Relaxed structures: Fm-3m LaP(100) on C2/m Ga2O3(100)

2 cells of LaP(100) on 2 of Ga2O3(100), with [010] along [001]; the film is strained by +0.5% and −4.0% in the plane and +0.8% along its normal. The learned potential PET-MAD placed the film on the substrate, for up to three pairs of terminations. DFT then relaxed up to 6 Å on each side of the interface, with the rest of the substrate held and the rest of the film rigid, and the same atoms of each slab alone.

The interface (32 Ga, 16 La, 48 O and 16 P atoms), relaxed in r2SCAN+rVV10:
112
Lattice="0 5.807 0 -6.0793 0 0 0 0 60.48" pbc="T T F"
O -4.562 1.219 7.226
O -1.522 1.219 7.226
O -4.56 4.522 7.245
O -1.52 4.522 7.245
Ga -3.042 5.777 7.503
Ga -0.002 5.777 7.503
Ga -4.56 2.866 8.104
Ga -1.52 2.866 8.104
O -3.04 2.854 9.166
O 0 2.854 9.166
O -3.04 5.8 9.394
O 0 5.8 9.394
Ga -4.559 5.769 10.408
Ga -1.52 5.769 10.408
Ga -3.042 2.958 11.114
Ga -0.002 2.958 11.114
O -4.561 4.153 11.249
O -1.522 4.153 11.249
O -4.561 1.573 11.319
O -1.521 1.573 11.319
O -3.04 2.749 13.138
O 0 2.749 13.138
O -3.04 0.141 13.226
O 0 0.141 13.226
Ga -4.559 1.353 13.306
Ga -1.52 1.353 13.306
Ga -3.04 4.341 14.114
Ga 0 4.341 14.114
O -4.559 1.485 15.236
O -1.52 1.485 15.236
O -4.559 4.299 15.152
O -1.52 4.299 15.152
Ga -3.04 1.442 16.275
Ga 0 1.442 16.275
Ga -4.559 4.431 17.083
Ga -1.52 4.431 17.083
O -3.04 5.643 17.163
O 0 5.643 17.163
O -3.04 3.035 17.251
O 0 3.035 17.251
O -4.559 4.206 19.079
O -1.52 4.206 19.079
O -4.559 1.599 19.167
O -1.52 1.599 19.167
Ga -3.04 2.811 19.247
Ga 0 2.811 19.247
Ga -4.559 5.799 20.055
Ga -1.52 5.799 20.055
O -3.04 5.756 21.094
O 0 5.756 21.094
O -3.04 2.943 21.178
O 0 2.943 21.178
Ga -4.559 2.9 22.216
Ga -1.52 2.9 22.216
Ga -3.04 0.081 23.024
Ga 0 0.081 23.024
O -4.559 1.293 23.104
O -1.52 1.293 23.104
O -4.559 4.492 23.192
O -1.52 4.492 23.192
O -3.038 5.658 25.013
O 0 5.668 25.02
O -6.079 3.085 25.087
O -3.039 3.072 25.095
Ga -4.556 4.277 25.199
Ga -1.522 4.277 25.199
Ga -3.038 1.454 25.942
Ga 0 1.476 25.94
O -4.559 1.429 26.958
O -1.518 1.432 26.961
O -4.553 4.383 27.149
O -1.526 4.377 27.149
Ga -3.04 4.376 28.211
Ga 0 4.355 28.185
Ga -4.564 1.446 28.858
Ga -1.516 1.464 28.864
O -6.073 2.666 28.931
O -3.034 0.255 28.969
O -0.005 0.129 29.218
O -3.046 2.775 29.21
La -0.082 5.668 32.03
P -0.103 2.742 32.067
La -3.121 2.814 32.05
P -3.141 5.721 32.099
P -3.129 2.788 35.068
La -0.089 2.774 35.078
La -3.129 5.689 35.082
P -0.089 5.676 35.064
La -3.13 2.779 38.118
P -0.09 2.779 38.118
P -3.13 5.683 38.118
La -0.09 5.683 38.118
P -3.13 2.779 41.167
La -0.09 2.779 41.167
La -3.13 5.683 41.167
P -0.09 5.683 41.167
La -3.13 2.779 44.215
P -0.09 2.779 44.215
P -3.13 5.683 44.215
La -0.09 5.683 44.215
P -3.13 2.779 47.264
La -0.09 2.779 47.264
La -3.13 5.683 47.264
P -0.09 5.683 47.264
La -3.123 2.785 50.259
P -0.093 2.786 50.291
P -3.132 5.69 50.291
La -0.083 5.688 50.259
La -0.084 2.789 53.22
La -3.123 5.693 53.22
P -3.124 2.79 53.272
P -0.084 5.694 53.272

The strained slab of Fm-3m LaP(100) alone (16 La and 16 P atoms), relaxed in r2SCAN+rVV10:
32
Lattice="0 5.807 0 -6.0793 0 0 0 0 34.56" pbc="T T F"
La -3.131 2.762 6.691
P -0.091 2.762 6.681
P -3.131 5.666 6.681
La -0.091 5.665 6.691
P -3.131 2.76 9.662
La -0.091 2.76 9.667
La -3.13 5.663 9.666
P -0.092 5.664 9.662
La -3.132 2.756 12.708
P -0.093 2.756 12.708
P -3.132 5.66 12.708
La -0.093 5.66 12.708
P -3.132 2.756 15.757
La -0.093 2.756 15.757
La -3.132 5.66 15.757
P -0.093 5.66 15.757
La -3.132 2.756 18.806
P -0.093 2.756 18.806
P -3.132 5.66 18.806
La -0.093 5.66 18.806
P -3.132 2.756 21.855
La -0.093 2.756 21.855
La -3.132 5.66 21.855
P -0.093 5.66 21.855
La -3.126 2.762 24.85
La -0.086 5.665 24.85
P -0.096 2.764 24.881
P -3.135 5.667 24.881
La -0.087 2.767 27.81
La -3.126 5.67 27.81
P -3.127 2.768 27.862
P -0.087 5.671 27.862
